Relaxed structures from a DFT study of NiAl (Pm-3m); in biaxial tension in (100)

They can include metastable forms, forms that only their symmetry keeps from distorting, and reference structures, such as a clean host or a free molecule. Many lattices were held, and may come from another functional.

The crystal (NiAl), relaxed in r2SCAN with its biaxial tensile strain held at 0.8% and its other strains free:
{"group": "P4/mmm", "cell": {"a": 2.883, "c": 2.832}, "sites": [["Al", "1d", 0.5, 0.5, 0.5], ["Ni", "1a", 0, 0, 0]]}

The crystal (NiAl), relaxed in r2SCAN with its biaxial tensile strain held at 2% and its other strains free:
{"group": "P4/mmm", "cell": {"a": 2.918, "c": 2.795}, "sites": [["Al", "1d", 0.5, 0.5, 0.5], ["Ni", "1a", 0, 0, 0]]}

The crystal (NiAl), relaxed in r2SCAN with its biaxial tensile strain held at 4% and its other strains free:
{"group": "P4/mmm", "cell": {"a": 2.975, "c": 2.74}, "sites": [["Al", "1d", 0.5, 0.5, 0.5], ["Ni", "1a", 0, 0, 0]]}

The crystal (NiAl), relaxed in r2SCAN with its biaxial tensile strain held at 6% and its other strains free:
{"group": "P4/mmm", "cell": {"a": 3.032, "c": 2.695}, "sites": [["Al", "1d", 0.5, 0.5, 0.5], ["Ni", "1a", 0, 0, 0]]}

The crystal (NiAl), relaxed in r2SCAN with its biaxial tensile strain held at 8% and its other strains free:
{"group": "P4/mmm", "cell": {"a": 3.089, "c": 2.659}, "sites": [["Al", "1d", 0.5, 0.5, 0.5], ["Ni", "1a", 0, 0, 0]]}

The crystal (NiAl), relaxed in r2SCAN with its biaxial tensile strain held at 10% and its other strains free:
{"group": "P4/mmm", "cell": {"a": 3.146, "c": 2.633}, "sites": [["Al", "1d", 0.5, 0.5, 0.5], ["Ni", "1a", 0, 0, 0]]}

The crystal (NiAl), relaxed in r2SCAN with its biaxial tensile strain held at 12% and its other strains free:
{"group": "P4/mmm", "cell": {"a": 3.204, "c": 2.611}, "sites": [["Al", "1d", 0.5, 0.5, 0.5], ["Ni", "1a", 0, 0, 0]]}

The crystal (NiAl), relaxed in r2SCAN with its biaxial tensile strain held at 14% and its other strains free:
{"group": "P4/mmm", "cell": {"a": 3.261, "c": 2.596}, "sites": [["Al", "1d", 0.5, 0.5, 0.5], ["Ni", "1a", 0, 0, 0]]}

The crystal (NiAl), relaxed in r2SCAN with its biaxial tensile strain held at 16% and its other strains free:
{"group": "P4/mmm", "cell": {"a": 3.318, "c": 2.584}, "sites": [["Al", "1d", 0.5, 0.5, 0.5], ["Ni", "1a", 0, 0, 0]]}

The crystal (NiAl), relaxed in r2SCAN with its biaxial tensile strain held at 18% and its other strains free:
{"group": "P4/mmm", "cell": {"a": 3.375, "c": 2.572}, "sites": [["Al", "1d", 0.5, 0.5, 0.5], ["Ni", "1a", 0, 0, 0]]}

The crystal (NiAl), relaxed in r2SCAN with its biaxial tensile strain held at 20% and its other strains free:
{"group": "P4/mmm", "cell": {"a": 3.433, "c": 2.562}, "sites": [["Al", "1d", 0.5, 0.5, 0.5], ["Ni", "1a", 0, 0, 0]]}

The crystal (NiAl), relaxed in r2SCAN with its biaxial tensile strain held at 22% and its other strains free:
{"group": "P4/mmm", "cell": {"a": 3.49, "c": 2.55}, "sites": [["Al", "1d", 0.5, 0.5, 0.5], ["Ni", "1a", 0, 0, 0]]}

The crystal (NiAl), relaxed in r2SCAN with its biaxial tensile strain held at 26% and its other strains free:
{"group": "P4/mmm", "cell": {"a": 3.604, "c": 2.531}, "sites": [["Al", "1d", 0.5, 0.5, 0.5], ["Ni", "1a", 0, 0, 0]]}

The crystal (NiAl), relaxed in r2SCAN with its biaxial tensile strain held at 28% and its other strains free:
{"group": "P4/mmm", "cell": {"a": 3.661, "c": 2.521}, "sites": [["Al", "1d", 0.5, 0.5, 0.5], ["Ni", "1a", 0, 0, 0]]}

The crystal (NiAl), relaxed in r2SCAN with its biaxial tensile strain held at 24% and its other strains free:
{"group": "P4/mmm", "cell": {"a": 3.547, "c": 2.541}, "sites": [["Al", "1d", 0.5, 0.5, 0.5], ["Ni", "1a", 0, 0, 0]]}

The crystal (NiAl), relaxed in PBEsol with its biaxial tensile strain held at 0.8% and its other strains free:
{"group": "P4/mmm", "cell": {"a": 2.887, "c": 2.835}, "sites": [["Al", "1d", 0.5, 0.5, 0.5], ["Ni", "1a", 0, 0, 0]]}

The crystal (NiAl), relaxed in PBEsol with its biaxial tensile strain held at 2% and its other strains free:
{"group": "P4/mmm", "cell": {"a": 2.922, "c": 2.796}, "sites": [["Al", "1d", 0.5, 0.5, 0.5], ["Ni", "1a", 0, 0, 0]]}

The crystal (NiAl), relaxed in PBEsol with its biaxial tensile strain held at 4% and its other strains free:
{"group": "P4/mmm", "cell": {"a": 2.979, "c": 2.741}, "sites": [["Al", "1d", 0.5, 0.5, 0.5], ["Ni", "1a", 0, 0, 0]]}

The crystal (NiAl), relaxed in PBEsol with its biaxial tensile strain held at 6% and its other strains free:
{"group": "P4/mmm", "cell": {"a": 3.036, "c": 2.695}, "sites": [["Al", "1d", 0.5, 0.5, 0.5], ["Ni", "1a", 0, 0, 0]]}

The crystal (NiAl), relaxed in PBEsol with its biaxial tensile strain held at 8% and its other strains free:
{"group": "P4/mmm", "cell": {"a": 3.093, "c": 2.657}, "sites": [["Al", "1d", 0.5, 0.5, 0.5], ["Ni", "1a", 0, 0, 0]]}

The crystal (NiAl), relaxed in PBEsol with its biaxial tensile strain held at 10% and its other strains free:
{"group": "P4/mmm", "cell": {"a": 3.151, "c": 2.629}, "sites": [["Al", "1d", 0.5, 0.5, 0.5], ["Ni", "1a", 0, 0, 0]]}

The crystal (NiAl), relaxed in PBEsol with its biaxial tensile strain held at 12% and its other strains free:
{"group": "P4/mmm", "cell": {"a": 3.208, "c": 2.607}, "sites": [["Al", "1d", 0.5, 0.5, 0.5], ["Ni", "1a", 0, 0, 0]]}

The crystal (NiAl), relaxed in PBEsol with its biaxial tensile strain held at 14% and its other strains free:
{"group": "P4/mmm", "cell": {"a": 3.265, "c": 2.591}, "sites": [["Al", "1d", 0.5, 0.5, 0.5], ["Ni", "1a", 0, 0, 0]]}

The crystal (NiAl), relaxed in PBEsol with its biaxial tensile strain held at 16% and its other strains free:
{"group": "P4/mmm", "cell": {"a": 3.323, "c": 2.577}, "sites": [["Al", "1d", 0.5, 0.5, 0.5], ["Ni", "1a", 0, 0, 0]]}

The crystal (NiAl), relaxed in PBEsol with its biaxial tensile strain held at 18% and its other strains free:
{"group": "P4/mmm", "cell": {"a": 3.38, "c": 2.565}, "sites": [["Al", "1d", 0.5, 0.5, 0.5], ["Ni", "1a", 0, 0, 0]]}

The crystal (NiAl), relaxed in PBEsol with its biaxial tensile strain held at 20% and its other strains free:
{"group": "P4/mmm", "cell": {"a": 3.437, "c": 2.555}, "sites": [["Al", "1d", 0.5, 0.5, 0.5], ["Ni", "1a", 0, 0, 0]]}

The crystal (NiAl), relaxed in PBEsol with its biaxial tensile strain held at 22% and its other strains free:
{"group": "P4/mmm", "cell": {"a": 3.494, "c": 2.543}, "sites": [["Al", "1d", 0.5, 0.5, 0.5], ["Ni", "1a", 0, 0, 0]]}

The crystal (NiAl), relaxed in PBEsol with its biaxial tensile strain held at 26% and its other strains free:
{"group": "P4/mmm", "cell": {"a": 3.609, "c": 2.524}, "sites": [["Al", "1d", 0.5, 0.5, 0.5], ["Ni", "1a", 0, 0, 0]]}

The crystal (NiAl), relaxed in PBEsol with its biaxial tensile strain held at 28% and its other strains free:
{"group": "P4/mmm", "cell": {"a": 3.666, "c": 2.512}, "sites": [["Al", "1d", 0.5, 0.5, 0.5], ["Ni", "1a", 0, 0, 0]]}

The crystal (NiAl), relaxed in PBEsol with its biaxial tensile strain held at 30% and its other strains free:
{"group": "P4/mmm", "cell": {"a": 3.724, "c": 2.502}, "sites": [["Al", "1d", 0.5, 0.5, 0.5], ["Ni", "1a", 0, 0, 0]]}

The crystal (NiAl), relaxed in PBEsol with its biaxial tensile strain held at 24% and its other strains free:
{"group": "P4/mmm", "cell": {"a": 3.552, "c": 2.533}, "sites": [["Al", "1d", 0.5, 0.5, 0.5], ["Ni", "1a", 0, 0, 0]]}

The crystal (NiAl), relaxed in RPBE with its biaxial tensile strain held at 0.8% and its other strains free:
{"group": "P4/mmm", "cell": {"a": 2.939, "c": 2.887}, "sites": [["Al", "1d", 0.5, 0.5, 0.5], ["Ni", "1a", 0, 0, 0]]}

The crystal (NiAl), relaxed in RPBE with its biaxial tensile strain held at 2% and its other strains free:
{"group": "P4/mmm", "cell": {"a": 2.974, "c": 2.847}, "sites": [["Al", "1d", 0.5, 0.5, 0.5], ["Ni", "1a", 0, 0, 0]]}

The crystal (NiAl), relaxed in RPBE with its biaxial tensile strain held at 4% and its other strains free:
{"group": "P4/mmm", "cell": {"a": 3.032, "c": 2.791}, "sites": [["Al", "1d", 0.5, 0.5, 0.5], ["Ni", "1a", 0, 0, 0]]}

The crystal (NiAl), relaxed in RPBE with its biaxial tensile strain held at 6% and its other strains free:
{"group": "P4/mmm", "cell": {"a": 3.091, "c": 2.744}, "sites": [["Al", "1d", 0.5, 0.5, 0.5], ["Ni", "1a", 0, 0, 0]]}

The crystal (NiAl), relaxed in RPBE with its biaxial tensile strain held at 8% and its other strains free:
{"group": "P4/mmm", "cell": {"a": 3.149, "c": 2.706}, "sites": [["Al", "1d", 0.5, 0.5, 0.5], ["Ni", "1a", 0, 0, 0]]}

The crystal (NiAl), relaxed in RPBE with its biaxial tensile strain held at 10% and its other strains free:
{"group": "P4/mmm", "cell": {"a": 3.207, "c": 2.678}, "sites": [["Al", "1d", 0.5, 0.5, 0.5], ["Ni", "1a", 0, 0, 0]]}

The crystal (NiAl), relaxed in RPBE with its biaxial tensile strain held at 12% and its other strains free:
{"group": "P4/mmm", "cell": {"a": 3.266, "c": 2.654}, "sites": [["Al", "1d", 0.5, 0.5, 0.5], ["Ni", "1a", 0, 0, 0]]}

The crystal (NiAl), relaxed in RPBE with its biaxial tensile strain held at 14% and its other strains free:
{"group": "P4/mmm", "cell": {"a": 3.324, "c": 2.638}, "sites": [["Al", "1d", 0.5, 0.5, 0.5], ["Ni", "1a", 0, 0, 0]]}

The crystal (NiAl), relaxed in RPBE with its biaxial tensile strain held at 16% and its other strains free:
{"group": "P4/mmm", "cell": {"a": 3.382, "c": 2.624}, "sites": [["Al", "1d", 0.5, 0.5, 0.5], ["Ni", "1a", 0, 0, 0]]}

The crystal (NiAl), relaxed in RPBE with its biaxial tensile strain held at 18% and its other strains free:
{"group": "P4/mmm", "cell": {"a": 3.441, "c": 2.612}, "sites": [["Al", "1d", 0.5, 0.5, 0.5], ["Ni", "1a", 0, 0, 0]]}

The crystal (NiAl), relaxed in RPBE with its biaxial tensile strain held at 20% and its other strains free:
{"group": "P4/mmm", "cell": {"a": 3.499, "c": 2.601}, "sites": [["Al", "1d", 0.5, 0.5, 0.5], ["Ni", "1a", 0, 0, 0]]}

The crystal (NiAl), relaxed in RPBE with its biaxial tensile strain held at 22% and its other strains free:
{"group": "P4/mmm", "cell": {"a": 3.557, "c": 2.591}, "sites": [["Al", "1d", 0.5, 0.5, 0.5], ["Ni", "1a", 0, 0, 0]]}

The crystal (NiAl), relaxed in RPBE with its biaxial tensile strain held at 26% and its other strains free:
{"group": "P4/mmm", "cell": {"a": 3.674, "c": 2.57}, "sites": [["Al", "1d", 0.5, 0.5, 0.5], ["Ni", "1a", 0, 0, 0]]}

The crystal (NiAl), relaxed in RPBE with its biaxial tensile strain held at 28% and its other strains free:
{"group": "P4/mmm", "cell": {"a": 3.732, "c": 2.559}, "sites": [["Al", "1d", 0.5, 0.5, 0.5], ["Ni", "1a", 0, 0, 0]]}

The crystal (NiAl), relaxed in RPBE with its biaxial tensile strain held at 30% and its other strains free:
{"group": "P4/mmm", "cell": {"a": 3.791, "c": 2.548}, "sites": [["Al", "1d", 0.5, 0.5, 0.5], ["Ni", "1a", 0, 0, 0]]}

The crystal (NiAl), relaxed in RPBE with its biaxial tensile strain held at 24% and its other strains free:
{"group": "P4/mmm", "cell": {"a": 3.616, "c": 2.58}, "sites": [["Al", "1d", 0.5, 0.5, 0.5], ["Ni", "1a", 0, 0, 0]]}
